Relaxed structures: C2/c BiO2(100) on Pmc21 AlGaN2(100) [wurtzite (11-20)]

1 cell of BiO2(100) on 1 of AlGaN2(100), with [010] along [001]; the film is strained by −1.5% and −2.3% in the plane and +1.5% along its normal. The learned potential PET-MAD placed the film on the substrate, for up to three pairs of terminations. DFT then relaxed up to 6 Å on each side of the interface, with the rest of the substrate held and the rest of the film rigid, and the same atoms of each slab alone.

The strained slab of C2/c BiO2(100) alone (16 Bi and 32 O atoms), relaxed in r2SCAN+rVV10:
48
Lattice="5.0877 0 0 0 5.4351 0 0 0 35.84" pbc="T T F"
Bi 0.027 4.835 6.651
O 0.951 1.228 7.153
O 1.873 4.014 7.194
O 3.742 0.541 8.152
O 4.441 3.481 8.291
Bi 0.234 1.708 9.007
Bi 2.668 4.401 9.046
O 1.079 0.015 9.928
O 1.882 2.674 9.884
O 4.457 2.168 10.842
O 3.532 4.881 10.884
Bi 2.783 1.307 11.976
Bi 0.128 4.026 11.977
O 4.443 0.432 13.09
O 3.554 3.15 13.087
O 1.08 2.603 14.091
O 1.832 5.321 14.091
Bi 0.186 0.909 14.947
Bi 2.727 3.627 14.948
O 3.628 1.936 15.803
O 4.373 4.653 15.806
O 1.017 1.391 16.805
O 1.899 4.104 16.807
Bi 2.671 0.508 17.922
Bi 0.239 3.224 17.92
O 1.899 2.35 19.034
O 1.01 5.068 19.032
O 4.376 1.803 20.036
O 3.624 4.521 20.035
Bi 0.183 0.109 20.892
Bi 2.73 2.827 20.892
O 1.085 3.853 21.747
O 1.829 1.135 21.75
O 3.561 3.308 22.749
O 4.442 0.586 22.752
Bi 0.128 2.426 23.866
Bi 2.783 5.141 23.864
O 3.531 1.574 24.999
O 4.468 4.293 24.965
O 1.833 3.737 25.908
O 1.017 1.085 25.978
Bi 2.682 2.046 26.837
Bi 0.24 4.778 26.802
O 3.532 0.246 27.543
O 4.269 3.191 27.702
O 1.961 2.518 28.7
O 1.018 5.158 28.672
Bi 2.885 4.348 29.212

The interface (12 Al, 16 Bi, 12 Ga, 24 N and 32 O atoms), relaxed in r2SCAN+rVV10:
96
Lattice="5.0877 0 0 0 5.4351 0 0 0 56" pbc="T T F"
N 3.234 1.844 7.271
N 0.689 3.591 7.271
Al 4.994 1.993 7.482
Al 2.449 3.441 7.486
N 0.597 0.937 8.839
Ga 2.554 0.9 8.787
Ga 0.01 4.534 8.788
N 3.14 4.497 8.841
Al 0.003 1.819 10.429
N 3.195 1.841 10.405
N 0.65 3.593 10.405
Al 2.546 3.615 10.43
N 0.588 0.94 11.982
Ga 2.547 0.913 11.979
Ga 0.003 4.521 11.979
N 3.132 4.494 11.983
Al 0 1.816 13.548
N 3.199 1.854 13.548
N 0.655 3.581 13.548
Al 2.544 3.619 13.548
N 0.58 0.944 15.118
Ga 2.542 0.915 15.118
N 3.124 4.491 15.118
Ga 5.086 4.52 15.118
Al 0 1.816 16.689
N 3.199 1.854 16.689
N 0.655 3.581 16.689
Al 2.544 3.619 16.689
N 0.58 0.944 18.26
Ga 2.542 0.915 18.26
N 3.124 4.491 18.26
Ga 5.086 4.52 18.26
N 3.196 1.85 19.842
Al 5.086 1.823 19.807
N 0.652 3.589 19.839
Al 2.544 3.621 19.839
N 0.592 0.94 21.345
Ga 2.547 0.908 21.419
N 3.128 4.485 21.408
Ga 5.086 4.526 21.415
Al 5.087 1.839 22.865
N 3.21 1.854 23.029
N 0.675 3.58 23.008
Al 2.568 3.624 23.029
N 0.639 0.905 24.307
Ga 2.484 0.773 24.52
N 3.205 4.511 24.509
Ga 5.059 4.594 24.524
Bi 4.953 2.012 26.082
O 0.646 4.078 26.356
O 1.901 1.409 26.557
O 3.455 3.405 27.821
O 4.383 0.754 27.854
Bi 2.591 1.663 28.533
Bi 0.077 4.379 28.462
O 0.924 2.672 29.293
O 1.743 5.367 29.297
O 3.376 2.071 30.421
O 4.373 4.818 30.37
Bi 0.023 1.248 31.469
Bi 2.679 3.964 31.467
O 3.45 0.373 32.579
O 4.339 3.09 32.581
O 1.728 2.543 33.583
O 0.976 5.261 33.582
Bi 2.623 0.849 34.439
Bi 0.082 3.567 34.439
O 4.269 1.875 35.298
O 3.524 4.593 35.295
O 1.794 1.326 36.299
O 0.913 4.048 36.296
Bi 0.135 0.447 37.411
Bi 2.567 3.166 37.413
O 0.906 2.29 38.523
O 1.795 5.007 38.525
O 3.519 1.743 39.526
O 4.272 4.461 39.527
Bi 2.626 0.049 40.383
Bi 0.079 2.767 40.384
O 0.98 1.076 41.239
O 1.725 3.793 41.242
O 3.456 0.531 42.24
O 4.338 3.243 42.243
Bi 2.679 2.364 43.355
Bi 0.023 5.083 43.357
O 4.364 1.515 44.457
O 3.427 4.232 44.491
O 1.729 0.959 45.4
O 0.913 3.742 45.47
Bi 0.136 2 46.294
Bi 2.578 4.704 46.328
O 3.428 2.904 47.035
O 4.165 0.413 47.193
O 0.914 2.381 48.164
O 1.857 5.176 48.191
Bi 2.78 1.57 48.704
